Relaxed structures from a DFT study of these cases:
- MoCl5 adsorbed on a full inhibitor layer of butyltrihydroxysilane (bound by Si(nBu)(OH)3 → SiC4H11O3* + ½ H2; 5.6 per nm²) on bare TiN(100)
- the reaction MoCl5 → MoCl4* + Cl* at a full inhibitor layer of butyltrihydroxysilane (bound by Si(nBu)(OH)3 → SiC4H11O3* + ½ H2; 5.6 per nm²) on bare TiN(100)
- the reaction [C4H10O3Si]H* + MoCl5 → [C4H10O3Si]MoCl4* + HCl at a full inhibitor layer of butyltrihydroxysilane (bound by Si(nBu)(OH)3 → SiC4H11O3* + ½ H2; 5.6 per nm²) on bare TiN(100)
- MoCl5 adsorbed on a full inhibitor layer of butyltrihydroxysilane (bound by Si(nBu)(OH)3 → SiC4H11O3* + ½ H2; 5.6 per nm²), less one molecule per cell, on bare TiN(100)
- the reaction MoCl5 → MoCl4* + Cl* at a full inhibitor layer of butyltrihydroxysilane (bound by Si(nBu)(OH)3 → SiC4H11O3* + ½ H2; 5.6 per nm²), less one molecule per cell, on bare TiN(100)
- the reaction [C4H10O3Si]H* + MoCl5 → [C4H10O3Si]MoCl4* + HCl at a full inhibitor layer of butyltrihydroxysilane (bound by Si(nBu)(OH)3 → SiC4H11O3* + ½ H2; 5.6 per nm²), less one molecule per cell, on bare TiN(100)

They can include metastable forms and reference structures, such as a clean host or a free molecule. Learned potentials proposed many of the starting structures, and made any amorphous part.

A slab (C40H110N80O30Si10Ti80), relaxed in r2SCAN+rVV10 with the first 80 atoms held:
350
Lattice="13.3585 0 0 0 13.3585 0 0 0 30" pbc="T T F"
N 0 0 6
N 6.679 0 6
Ti 4.676 0.668 6
Ti 11.355 0.668 6
N 2.672 1.336 6
N 9.351 1.336 6
Ti 0.668 2.004 6
Ti 7.347 2.004 6
N 5.343 2.672 6
N 12.023 2.672 6
Ti 3.34 3.34 6
Ti 10.019 3.34 6
N 1.336 4.008 6
N 8.015 4.008 6
Ti 6.011 4.676 6
Ti 12.691 4.676 6
N 4.008 5.343 6
N 10.687 5.343 6
Ti 2.004 6.011 6
Ti 8.683 6.011 6
N 0 6.679 6
N 6.679 6.679 6
Ti 4.676 7.347 6
Ti 11.355 7.347 6
N 2.672 8.015 6
N 9.351 8.015 6
Ti 0.668 8.683 6
Ti 7.347 8.683 6
N 5.343 9.351 6
N 12.023 9.351 6
Ti 3.34 10.019 6
Ti 10.019 10.019 6
N 1.336 10.687 6
N 8.015 10.687 6
Ti 6.011 11.355 6
Ti 12.691 11.355 6
N 4.008 12.023 6
N 10.687 12.023 6
Ti 2.004 12.691 6
Ti 8.683 12.691 6
Ti 0 0 8.112
Ti 6.679 0 8.112
N 4.676 0.668 8.112
N 11.355 0.668 8.112
Ti 2.672 1.336 8.112
Ti 9.351 1.336 8.112
N 0.668 2.004 8.112
N 7.347 2.004 8.112
Ti 5.343 2.672 8.112
Ti 12.023 2.672 8.112
N 3.34 3.34 8.112
N 10.019 3.34 8.112
Ti 1.336 4.008 8.112
Ti 8.015 4.008 8.112
N 6.011 4.676 8.112
N 12.691 4.676 8.112
Ti 4.008 5.343 8.112
Ti 10.687 5.343 8.112
N 2.004 6.011 8.112
N 8.683 6.011 8.112
Ti 0 6.679 8.112
Ti 6.679 6.679 8.112
N 4.676 7.347 8.112
N 11.355 7.347 8.112
Ti 2.672 8.015 8.112
Ti 9.351 8.015 8.112
N 0.668 8.683 8.112
N 7.347 8.683 8.112
Ti 5.343 9.351 8.112
Ti 12.023 9.351 8.112
N 3.34 10.019 8.112
N 10.019 10.019 8.112
Ti 1.336 10.687 8.112
Ti 8.015 10.687 8.112
N 6.011 11.355 8.112
N 12.691 11.355 8.112
Ti 4.008 12.023 8.112
Ti 10.687 12.023 8.112
N 2.004 12.691 8.112
N 8.683 12.691 8.112
N 0.002 0.001 10.243
Ti 4.675 0.671 10.236
Ti 11.357 0.666 10.219
N 9.353 1.337 10.243
Ti 0.667 2.007 10.236
Ti 7.349 2.002 10.219
N 5.345 2.673 10.243
Ti 3.341 3.338 10.219
Ti 10.018 3.343 10.236
N 1.338 4.009 10.243
Ti 6.011 4.678 10.236
Ti 12.692 4.674 10.219
N 10.689 5.345 10.243
Ti 2.003 6.014 10.236
Ti 8.685 6.01 10.219
N 6.681 6.681 10.243
Ti 4.677 7.346 10.219
Ti 11.354 7.35 10.236
N 2.674 8.016 10.243
Ti 0.67 8.682 10.219
Ti 7.347 8.686 10.236
N 12.025 9.352 10.243
Ti 3.339 10.022 10.236
Ti 10.021 10.017 10.219
N 8.017 10.688 10.243
Ti 6.013 11.353 10.219
Ti 12.69 11.358 10.236
N 4.01 12.024 10.243
Ti 2.006 12.689 10.219
Ti 8.682 12.694 10.236
N 6.679 0 10.263
N 2.671 1.336 10.263
N 12.022 2.672 10.263
N 8.014 4.008 10.263
N 4.007 5.343 10.263
N -0.001 6.679 10.263
N 9.35 8.015 10.263
N 5.343 9.351 10.263
N 1.335 10.687 10.263
N 10.686 12.023 10.263
Ti 0.001 0.003 12.322
N 4.669 0.68 12.323
N 11.361 0.657 12.277
Ti 9.352 1.339 12.322
N 0.662 2.016 12.323
N 7.354 1.993 12.277
Ti 5.344 2.675 12.322
N 3.346 3.329 12.276
N 10.013 3.352 12.323
Ti 1.337 4.011 12.322
N 6.005 4.687 12.323
N 12.697 4.664 12.277
Ti 10.688 5.346 12.322
N 1.998 6.023 12.323
N 8.69 6 12.277
Ti 6.68 6.682 12.322
N 4.682 7.336 12.277
N 11.348 7.359 12.323
Ti 2.672 8.018 12.322
N 0.675 8.672 12.277
N 7.341 8.695 12.323
Ti 12.023 9.354 12.322
N 3.333 10.031 12.323
N 10.026 10.008 12.277
Ti 8.016 10.69 12.322
N 6.018 11.344 12.277
N 12.684 11.367 12.323
Ti 4.008 12.026 12.322
N 2.01 12.68 12.277
N 8.677 12.703 12.323
Ti 6.683 0.003 12.421
Ti 2.676 1.339 12.421
Ti 12.026 2.674 12.421
Ti 8.019 4.01 12.421
Ti 4.011 5.346 12.421
Ti 0.004 6.682 12.421
Ti 9.355 8.018 12.421
Ti 5.347 9.354 12.421
Ti 1.34 10.69 12.421
Ti 10.691 12.025 12.421
O 0.171 0.07 14.411
O 2.533 1.254 14.39
O 9.523 1.406 14.411
O 11.884 2.59 14.39
O 5.515 2.741 14.411
O 7.877 3.926 14.39
O 1.507 4.077 14.411
O 3.869 5.262 14.39
O 10.858 5.413 14.411
O 13.22 6.598 14.39
O 6.851 6.749 14.411
O 9.213 7.934 14.39
O 2.843 8.085 14.411
O 5.205 9.27 14.39
O 12.194 9.421 14.411
O 1.198 10.605 14.39
O 8.187 10.757 14.411
O 10.549 11.941 14.39
O 4.179 12.093 14.411
O 6.541 13.277 14.39
H 9.128 0.635 14.955
H 5.12 1.97 14.955
H 1.113 3.306 14.955
H 10.463 4.642 14.955
H 6.456 5.978 14.955
H 2.448 7.314 14.955
H 11.799 8.65 14.955
H 7.792 9.986 14.955
H 3.784 11.321 14.955
H 13.135 12.657 14.955
H 3.676 1.053 15.23
H 13.027 2.389 15.229
H 9.019 3.725 15.23
H 5.012 5.061 15.229
H 1.004 6.396 15.23
H 10.356 7.732 15.23
H 6.348 9.068 15.23
H 2.34 10.404 15.23
H 11.691 11.74 15.23
H 7.684 13.076 15.23
Si 1.279 0.876 15.34
Si 10.63 2.212 15.34
Si 6.622 3.548 15.34
Si 2.615 4.883 15.34
Si 11.966 6.219 15.34
Si 7.958 7.555 15.34
Si 3.951 8.891 15.34
Si 13.302 10.227 15.34
Si 9.294 11.563 15.34
Si 5.287 12.899 15.34
O 4.542 0.935 15.78
O 0.534 2.271 15.78
O 9.885 3.607 15.78
O 5.878 4.943 15.78
O 1.87 6.278 15.78
O 11.221 7.614 15.781
O 7.213 8.95 15.78
O 3.206 10.286 15.78
O 12.557 11.622 15.781
O 8.549 12.958 15.78
H 11.397 0.26 16.573
H 7.389 1.596 16.573
H 3.381 2.932 16.573
H 12.731 4.267 16.573
H 8.726 5.604 16.573
H 4.717 6.939 16.573
H 0.708 8.274 16.573
H 10.06 9.611 16.573
H 6.053 10.947 16.573
H 2.045 12.282 16.573
C 11.135 1.285 16.86
C 7.127 2.621 16.86
C 3.119 3.957 16.86
C 12.47 5.292 16.86
C 8.463 6.629 16.86
C 4.455 7.964 16.86
C 0.448 9.3 16.86
C 9.799 10.636 16.86
C 5.791 11.972 16.86
C 1.783 13.308 16.86
H 2.732 0.395 17.178
H 12.083 1.732 17.179
H 8.075 3.068 17.179
H 4.068 4.403 17.178
H 0.061 5.738 17.178
H 9.411 7.076 17.179
H 5.404 8.411 17.179
H 1.397 9.745 17.178
H 10.747 11.083 17.179
H 6.74 12.418 17.178
H 9.226 0.822 17.787
H 5.219 2.157 17.787
H 1.211 3.494 17.786
H 10.562 4.83 17.787
H 6.555 6.164 17.786
H 2.547 7.5 17.787
H 11.897 8.84 17.787
H 7.891 10.173 17.787
H 3.882 11.51 17.787
H 13.234 12.845 17.787
C 10.186 1.264 18.063
C 6.178 2.6 18.063
C 2.171 3.935 18.063
C 11.522 5.272 18.063
C 7.514 6.606 18.063
C 3.507 7.942 18.063
C 12.858 9.279 18.063
C 8.85 10.615 18.063
C 4.843 11.95 18.063
C 0.835 13.287 18.063
H 0.625 0.956 18.383
H 9.976 2.292 18.383
H 5.967 3.628 18.382
H 1.962 4.963 18.383
H 11.313 6.3 18.383
H 7.304 7.634 18.383
H 3.296 8.97 18.383
H 12.651 10.307 18.384
H 8.64 11.643 18.383
H 4.634 12.979 18.384
H 7.012 0.804 18.886
H 3.001 2.136 18.883
H 12.353 3.474 18.885
H 8.346 4.809 18.884
H 4.338 6.145 18.884
H 0.325 7.478 18.882
H 9.682 8.817 18.884
H 5.671 10.151 18.883
H 1.665 11.489 18.885
H 11.018 12.825 18.884
C 10.784 0.482 19.228
C 6.777 1.82 19.229
C 2.768 3.152 19.227
C 12.12 4.49 19.228
C 8.112 5.825 19.228
C 4.105 7.161 19.228
C 0.096 8.495 19.227
C 9.448 9.833 19.228
C 5.44 11.167 19.227
C 1.433 12.505 19.228
H 11.745 0.931 19.503
H 7.738 2.269 19.504
H 3.73 3.599 19.503
H 13.081 4.938 19.503
H 9.073 6.274 19.503
H 5.066 7.609 19.503
H 1.059 8.939 19.501
H 10.409 10.281 19.503
H 6.402 11.614 19.502
H 2.395 12.953 19.503
H 4.921 1.274 20.214
H 0.911 2.61 20.213
H 10.263 3.947 20.214
H 6.255 5.28 20.212
H 2.248 6.618 20.214
H 11.597 7.957 20.213
H 7.592 9.288 20.213
H 3.583 10.626 20.213
H 12.935 11.963 20.215
H 8.928 13.296 20.213
C 9.884 0.409 20.453
C 5.877 1.747 20.453
C 1.869 3.08 20.452
C 11.22 4.418 20.453
C 7.212 5.752 20.452
C 3.205 7.089 20.453
C 12.556 8.424 20.453
C 8.548 9.76 20.453
C 4.541 11.095 20.453
C 0.534 12.434 20.453
H 0.32 0.073 20.846
H 9.669 1.407 20.846
H 5.661 2.744 20.845
H 1.656 4.077 20.846
H 11.006 5.416 20.846
H 6.998 6.749 20.846
H 2.991 8.086 20.846
H 12.346 9.421 20.847
H 8.334 10.757 20.846
H 4.329 12.093 20.847
H 6.345 1.169 21.254
H 2.335 2.499 21.251
H 11.687 3.839 21.253
H 7.679 5.172 21.252
H 3.672 6.509 21.253
H 13.021 7.841 21.251
H 9.016 9.181 21.252
H 5.007 10.514 21.251
H 1.001 11.855 21.253
H 10.351 13.189 21.253

A slab (C36Cl5H99MoN80O27Si9Ti80, net moment 1.7 μB), relaxed in r2SCAN+rVV10 with the first 80 atoms held:
337
Lattice="13.3585 0 0 0 13.3585 0 0 0 30" pbc="T T F"
N 0 0 6
N 6.679 0 6
Ti 4.676 0.668 6
Ti 11.355 0.668 6
N 2.672 1.336 6
N 9.351 1.336 6
Ti 0.668 2.004 6
Ti 7.347 2.004 6
N 5.343 2.672 6
N 12.023 2.672 6
Ti 3.34 3.34 6
Ti 10.019 3.34 6
N 1.336 4.008 6
N 8.015 4.008 6
Ti 6.011 4.676 6
Ti 12.691 4.676 6
N 4.008 5.343 6
N 10.687 5.343 6
Ti 2.004 6.011 6
Ti 8.683 6.011 6
N 0 6.679 6
N 6.679 6.679 6
Ti 4.676 7.347 6
Ti 11.355 7.347 6
N 2.672 8.015 6
N 9.351 8.015 6
Ti 0.668 8.683 6
Ti 7.347 8.683 6
N 5.343 9.351 6
N 12.023 9.351 6
Ti 3.34 10.019 6
Ti 10.019 10.019 6
N 1.336 10.687 6
N 8.015 10.687 6
Ti 6.011 11.355 6
Ti 12.691 11.355 6
N 4.008 12.023 6
N 10.687 12.023 6
Ti 2.004 12.691 6
Ti 8.683 12.691 6
Ti 0 0 8.112
Ti 6.679 0 8.112
N 4.676 0.668 8.112
N 11.355 0.668 8.112
Ti 2.672 1.336 8.112
Ti 9.351 1.336 8.112
N 0.668 2.004 8.112
N 7.347 2.004 8.112
Ti 5.343 2.672 8.112
Ti 12.023 2.672 8.112
N 3.34 3.34 8.112
N 10.019 3.34 8.112
Ti 1.336 4.008 8.112
Ti 8.015 4.008 8.112
N 6.011 4.676 8.112
N 12.691 4.676 8.112
Ti 4.008 5.343 8.112
Ti 10.687 5.343 8.112
N 2.004 6.011 8.112
N 8.683 6.011 8.112
Ti 0 6.679 8.112
Ti 6.679 6.679 8.112
N 4.676 7.347 8.112
N 11.355 7.347 8.112
Ti 2.672 8.015 8.112
Ti 9.351 8.015 8.112
N 0.668 8.683 8.112
N 7.347 8.683 8.112
Ti 5.343 9.351 8.112
Ti 12.023 9.351 8.112
N 3.34 10.019 8.112
N 10.019 10.019 8.112
Ti 1.336 10.687 8.112
Ti 8.015 10.687 8.112
N 6.011 11.355 8.112
N 12.691 11.355 8.112
Ti 4.008 12.023 8.112
Ti 10.687 12.023 8.112
N 2.004 12.691 8.112
N 8.683 12.691 8.112
N 0.004 0.001 10.239
Ti 4.686 0.676 10.248
Ti 11.366 0.688 10.211
N 9.351 1.333 10.234
Ti 0.672 2.005 10.243
Ti 7.346 2.005 10.226
Ti 3.342 3.339 10.231
Ti 10.013 3.339 10.235
Ti 6.01 4.68 10.238
Ti 12.692 4.66 10.226
N 10.69 5.338 10.244
Ti 1.999 6.015 10.24
Ti 8.685 6.007 10.215
N 6.679 6.679 10.25
Ti 4.67 7.347 10.219
Ti 11.37 7.339 10.217
N 9.357 8.006 10.237
Ti 0.67 8.68 10.223
Ti 7.339 8.68 10.208
N 12.025 9.351 10.236
Ti 3.326 10.032 10.236
Ti 10.015 9.998 10.208
Ti 12.719 11.348 10.225
Ti 6.013 11.357 10.225
N 10.686 12.021 10.234
Ti 2.012 12.698 10.229
Ti 8.655 12.697 10.223
N 6.676 0.002 10.266
N 2.677 1.338 10.275
N 5.345 2.677 10.257
N 12.022 2.672 10.27
N 1.339 4.008 10.251
N 8.013 4.009 10.265
N 4.005 5.346 10.268
N 0.002 6.674 10.266
N 2.671 8.019 10.251
N 5.333 9.356 10.254
N 1.34 10.69 10.269
N 8.016 10.683 10.256
N 4.012 12.029 10.256
N 7.346 8.679 12.227
Ti 10.677 12.014 12.204
Ti 13.353 0 12.315
N 11.351 0.635 12.281
N 4.685 0.691 12.343
Ti 9.353 1.323 12.294
N 0.659 2.011 12.335
N 7.359 1.997 12.286
N 3.348 3.332 12.288
N 10.004 3.338 12.329
Ti 1.329 4.007 12.338
N 6.009 4.711 12.325
N 12.693 4.651 12.289
Ti 10.685 5.325 12.329
N 1.99 6.028 12.323
N 8.689 6.006 12.283
Ti 6.694 6.718 12.335
N 4.68 7.349 12.283
N 11.356 7.348 12.298
Ti 2.66 8.027 12.341
N 0.669 8.677 12.291
Ti 12.021 9.362 12.315
N 3.321 10.045 12.323
N 10.023 10.033 12.301
Ti 8.011 10.646 12.324
N 6.034 11.346 12.283
N 12.668 11.366 12.316
Ti 4.032 12.046 12.349
N 2.013 12.682 12.293
N 8.698 12.665 12.332
Ti 12.005 2.647 12.447
Ti 5.348 2.682 12.351
Ti 8.019 4.024 12.437
Ti 4.016 5.363 12.442
Ti 13.348 6.682 12.442
Ti 9.407 8.006 12.358
Ti 5.302 9.359 12.406
Ti 1.325 10.703 12.442
Ti 2.674 1.336 12.458
Ti 6.726 13.356 12.468
O 9.342 8.074 14.282
O 5.187 9.392 14.337
O 0.145 0.053 14.427
O 2.529 1.208 14.405
O 11.779 2.436 14.392
O 7.876 3.989 14.379
O 1.517 4.083 14.425
O 3.856 5.321 14.373
O 10.841 5.36 14.419
O 13.171 6.597 14.387
O 6.894 7.206 14.431
O 2.866 8.139 14.43
O 12.123 9.381 14.405
O 1.072 10.683 14.419
O 4.363 12.133 14.433
O 6.749 13.344 14.39
O 9.446 1.191 14.457
O 5.499 2.893 14.46
O 7.645 9.971 14.58
H 6.665 10.096 14.633
H 8.607 0.825 14.796
H 10.455 4.58 14.945
H 11.732 8.609 14.949
H 12.921 12.784 14.928
H 5.164 2.091 15.002
H 1.109 3.316 14.967
H 2.467 7.373 14.984
Si 7.947 8.372 15.025
H 3.877 11.423 14.99
H 6.62 6.463 15.058
H 12.992 2.328 15.245
H 8.986 3.693 15.215
H 5.096 5.333 15.211
H 0.995 6.421 15.229
H 2.315 10.497 15.239
H 3.787 1.004 15.259
Si 2.621 4.918 15.343
H 10.325 7.703 15.269
Si 3.974 8.997 15.325
Si 13.191 10.225 15.34
Si 5.499 12.956 15.339
Si 1.275 0.852 15.363
Si 10.541 2.087 15.377
Si 6.604 3.753 15.364
Si 11.934 6.188 15.359
O 5.967 5.223 15.719
O 3.191 10.389 15.741
O 4.666 0.96 15.758
O 0.509 2.253 15.762
O 9.832 3.502 15.767
O 1.863 6.316 15.76
O 11.173 7.564 15.823
O 12.331 11.598 15.754
H 11.527 11.472 16.268
H 7.468 1.867 16.621
H 3.403 2.983 16.583
H 12.697 4.232 16.594
H 4.943 7.175 16.637
H 0.609 8.302 16.593
H 6.325 11.026 16.571
H 2.121 12.306 16.621
H 11.481 0.25 16.678
C 8.126 8.166 16.847
C 11.079 1.238 16.918
C 7.093 2.861 16.909
C 3.138 4.01 16.86
C 12.438 5.263 16.863
C 4.518 8.158 16.869
C 0.35 9.331 16.868
C 6.044 12.047 16.854
C 1.806 13.32 16.889
H 8.726 7.255 16.991
H 9.778 9.555 17.08
H 2.734 0.46 17.2
H 4.082 4.468 17.177
H 0.021 5.705 17.207
H 5.368 8.757 17.224
H 1.303 9.783 17.168
H 6.994 12.514 17.155
H 11.948 1.809 17.27
H 7.974 3.393 17.286
H 7.176 7.944 17.338
H 8.207 10.247 17.439
C 8.811 9.34 17.557
H 5.194 2.204 17.744
H 10.484 4.84 17.73
H 2.586 7.579 17.689
H 9.198 0.548 17.777
H 1.224 3.542 17.777
H 11.805 8.89 17.832
H 4.163 11.509 17.784
H 13.282 12.781 17.835
C 11.445 5.266 18.033
C 3.52 8.033 18.028
C 10.074 1.143 18.071
C 6.103 2.712 18.072
C 2.176 3.999 18.057
C 12.777 9.322 18.088
C 5.097 12.009 18.059
C 0.865 13.274 18.097
H 9.695 2.142 18.308
H 11.242 6.298 18.342
H 4.825 13.032 18.343
H 0.602 0.935 18.402
H 5.808 3.707 18.419
H 1.952 5.03 18.355
H 3.264 9.036 18.392
H 12.594 10.353 18.418
H 4.329 6.202 18.799
H 7.047 0.959 18.871
H 3.03 2.232 18.922
H 12.269 3.472 18.868
H 0.256 7.515 18.875
H 1.782 11.529 18.946
C 9.01 9.063 19.04
H 6.029 10.29 18.971
H 11.035 12.87 19.083
C 6.722 1.944 19.233
C 2.765 3.247 19.245
C 12 4.479 19.214
C 4.101 7.21 19.171
H 9.675 8.199 19.158
C 0.042 8.53 19.234
C 10.702 0.531 19.318
C 5.714 11.301 19.262
C 1.502 12.54 19.272
H 10.531 10.563 19.444
H 3.707 3.721 19.538
H 12.94 4.941 19.538
H 5.061 7.638 19.476
H 8.054 8.756 19.473
H 1.017 8.969 19.473
H 2.442 13.037 19.535
H 11.611 1.094 19.562
H 7.626 2.464 19.566
Cl 7.503 5.678 19.625
H 6.63 11.829 19.555
H 8.873 11.116 19.694
C 9.544 10.261 19.805
H 4.871 1.246 20.134
H 10.091 3.919 20.07
H 2.222 6.672 20.124
H 0.895 2.68 20.197
H 3.861 10.665 20.191
H 11.586 7.983 20.299
H 13.027 11.937 20.268
H 8.845 13.344 20.303
C 5.789 1.768 20.42
C 1.838 3.174 20.448
C 11.03 4.383 20.375
C 3.186 7.122 20.381
C 9.776 0.513 20.524
C 12.55 8.459 20.492
C 4.771 11.212 20.453
C 0.603 12.456 20.496
H 9.514 1.526 20.837
H 5.509 2.735 20.846
H 1.597 4.172 20.823
H 10.784 5.371 20.77
H 2.99 8.115 20.795
H 4.476 12.207 20.796
H 0.344 0.094 20.863
H 12.351 9.454 20.895
H 9.629 10.044 20.871
H 6.271 1.198 21.216
H 11.436 3.795 21.201
H 3.64 6.527 21.174
H 2.301 2.618 21.266
H 13.053 7.882 21.27
H 5.24 10.691 21.287
H 1.092 11.919 21.31
H 10.245 0.013 21.373
Cl 6.589 8.15 21.626
Mo 7.406 5.93 21.891
Cl 8.182 3.724 22.194
Cl 9.222 6.751 22.938
Cl 5.515 5.386 22.991
